Relaxed structures from a DFT study of the aqueous cleavage of the Ge-O bond of GeH2(GeH3)-OH (a cluster model of germanium) by H2O2 (keeping its O-O bond); 3 further explicit waters

They can include metastable forms and fragments. Learned potentials proposed many of the starting structures.

The reactants' complex (2 Ge, 14 H and 6 O atoms, singlet), relaxed in B3LYP-D4 in a continuum of water:
22
pbc="F F F"
Ge 1.847 -0.569 2.811
Ge -0.516 -0.773 2.253
O -0.708 -0.127 0.536
O 0.983 -1.203 -1.311
O 1.278 0.019 -2.02
O -2.637 -0.336 -1.352
O 0.883 2.01 -0.108
O -0.965 0.16 -3.451
H 2.679 -1.472 1.882
H 2.288 0.895 2.614
H 2.095 -0.979 4.275
H -1.037 -2.214 2.123
H -1.454 0.066 3.144
H -0.258 0.748 0.428
H 0.364 -0.894 -0.593
H 0.48 0.117 -2.622
H -2.001 -0.248 -0.596
H -3.317 0.336 -1.192
H 1.606 1.998 0.54
H 1.17 1.393 -0.82
H -1.637 0.029 -2.732
H -1.141 1.044 -3.808

The products' complex (2 Ge, 14 H and 6 O atoms, singlet), relaxed in B3LYP-D4 in a continuum of water:
22
pbc="F F F"
Ge -1.37 -2.62 -1.1
Ge 0.608 -2.259 0.275
O -0.042 3.384 0.93
O 0.072 -0.83 1.356
O 1.215 -0.3 2.076
O 2.016 1.576 0.344
O -1.355 1.107 0.102
O 0.519 0.862 -1.933
H -1.365 -4.067 -1.623
H -2.628 -2.383 -0.247
H -1.355 -1.639 -2.285
H 1.861 -1.755 -0.463
H 0.975 -3.384 1.262
H -0.651 2.643 0.702
H -0.18 3.542 1.876
H 1.553 0.405 1.443
H 1.637 1.268 -0.511
H 1.417 2.313 0.601
H -0.911 0.389 0.621
H -2.301 0.898 0.108
H 0.559 -0.074 -2.184
H -0.272 0.925 -1.351

An intermediate (2 Ge, 14 H and 6 O atoms, singlet), relaxed in B3LYP-D4 in a continuum of water:
22
pbc="F F F"
Ge -1.687 -0.923 0.077
Ge 0.523 -1.002 -0.972
O 1.328 -2.187 0.42
O -1.334 0.365 -2.884
O -0.018 0.559 -2.298
O 1.451 -0.443 2.331
O -0.116 2.461 -0.527
O 0.139 1.603 1.806
H -2.655 -1.925 -0.595
H -2.346 0.469 0.021
H -1.583 -1.332 1.565
H 0.68 -1.987 -2.15
H 1.683 -0.019 -0.716
H 0.757 -2.94 0.637
H -1.141 -0.185 -3.662
H -0.109 1.75 -1.257
H 2.388 -0.222 2.448
H 1.421 -1.177 1.619
H 0.602 3.075 -0.746
H 0.065 1.914 0.792
H -0.763 1.432 2.127
H 0.715 0.714 1.965
